Relaxed structures from a DFT study of the gas-phase ligand exchange ZnCl2 + Zn(C2H5)2 → Zn(C2H5)Cl + Zn(C2H5)Cl

They can include metastable forms and fragments. Learned potentials proposed many of the starting structures.

The products' complex (4 C, 2 Cl, 10 H and 2 Zn atoms, singlet), relaxed in ωB97X-D3(BJ):
18
pbc="F F F"
Zn 1.38 -0.165 0.803
Cl -0.764 0.389 1.444
Cl 0.783 -0.303 -1.459
Zn -1.362 0.246 -0.817
C -3.113 0.523 -1.646
H -3.022 1.356 -2.365
H -3.352 -0.367 -2.253
C -4.235 0.805 -0.639
H -4.366 -0.028 0.072
H -4.029 1.706 -0.038
H -5.208 0.963 -1.137
C 3.125 -0.462 1.638
H 3.417 0.467 2.158
H 3.001 -1.219 2.432
C 4.218 -0.892 0.651
H 5.189 -1.046 1.152
H 3.962 -1.835 0.142
H 4.376 -0.138 -0.138
